Relaxed structures: LuMn6Se8

A uniaxial stress strained LuMn6Se8 along [111]. Positive strain is tensile. Indices refer to the conventional cell of the ordered crystal (Fm-3m). The atoms and the rest of the lattice relaxed, so that the only stress is the imposed one.

LuMn6Se8 (Fm-3m), -1% uniaxial strain along [111], spin-polarized, not the ground state, relaxed in PBEsol:
{"group": "R-3m", "cell": {"a": 8.443, "c": 20.391}, "sites": [["Lu", "3a", 0, 0, 0], ["Mn", "9d", 0, 0.5, 0.5], ["Mn", "9e", 0, 0.5, 0], ["Se", "6c", 0, 0, 0.142], ["Se", "18h", 0.0444, 0.5222, 0.3796]]}

LuMn6Se8 (Fm-3m), -1% uniaxial strain along [111], spin-polarized, not the ground state, relaxed in r2SCAN:
{"group": "R-3m", "cell": {"a": 8.719, "c": 21.056}, "sites": [["Lu", "3a", 0, 0, 0], ["Mn", "9d", 0, 0.5, 0.5], ["Mn", "9e", 0, 0.5, 0], ["Se", "6c", 0, 0, 0.1402], ["Se", "18h", 0.0409, 0.5205, 0.3792]]}

LuMn6Se8 (Fm-3m), +1% uniaxial strain along [111], spin-polarized, not the ground state, relaxed in PBEsol:
{"group": "R-3m", "cell": {"a": 8.375, "c": 20.803}, "sites": [["Lu", "3a", 0, 0, 0], ["Mn", "9d", 0, 0.5, 0.5], ["Mn", "9e", 0, 0.5, 0], ["Se", "6c", 0, 0, 0.141], ["Se", "18h", 0.0435, 0.5218, 0.3813]]}

LuMn6Se8 (Fm-3m), +1% uniaxial strain along [111], spin-polarized, not the ground state, relaxed in r2SCAN:
{"group": "R-3m", "cell": {"a": 8.646, "c": 21.481}, "sites": [["Lu", "3a", 0, 0, 0], ["Mn", "9d", 0, 0.5, 0.5], ["Mn", "9e", 0, 0.5, 0], ["Se", "6c", 0, 0, 0.14], ["Se", "18h", 0.0395, 0.5198, 0.3808]]}

LuMn6Se8 (Fm-3m), +2% uniaxial strain along [111], spin-polarized, not the ground state, relaxed in PBEsol:
{"group": "R-3m", "cell": {"a": 8.341, "c": 21.009}, "sites": [["Lu", "3a", 0, 0, 0], ["Mn", "9d", 0, 0.5, 0.5], ["Mn", "9e", 0, 0.5, 0], ["Se", "6c", 0, 0, 0.1406], ["Se", "18h", 0.0431, 0.5216, 0.382]]}

LuMn6Se8 (Fm-3m), +2% uniaxial strain along [111], spin-polarized, not the ground state, relaxed in r2SCAN:
{"group": "R-3m", "cell": {"a": 8.609, "c": 21.694}, "sites": [["Lu", "3a", 0, 0, 0], ["Mn", "9d", 0, 0.5, 0.5], ["Mn", "9e", 0, 0.5, 0], ["Se", "6c", 0, 0, 0.14], ["Se", "18h", 0.0388, 0.5194, 0.3815]]}

LuMn6Se8 (Fm-3m), +2% uniaxial strain along [111], other dimensions held, spin-polarized, not the ground state, relaxed in PBEsol:
{"group": "R-3m", "cell": {"a": 8.409, "c": 21.009}, "sites": [["Lu", "3a", 0, 0, 0], ["Mn", "9d", 0, 0.5, 0.5], ["Mn", "9e", 0, 0.5, 0], ["Se", "6c", 0, 0, 0.1408], ["Se", "18h", 0.043, 0.5215, 0.3815]]}

LuMn6Se8 (Fm-3m), +2% uniaxial strain along [111], other dimensions held, spin-polarized, not the ground state, relaxed in r2SCAN:
{"group": "R-3m", "cell": {"a": 8.683, "c": 21.694}, "sites": [["Lu", "3a", 0, 0, 0], ["Mn", "9d", 0, 0.5, 0.5], ["Mn", "9e", 0, 0.5, 0], ["Se", "6c", 0, 0, 0.1399], ["Se", "18h", 0.0389, 0.5195, 0.381]]}
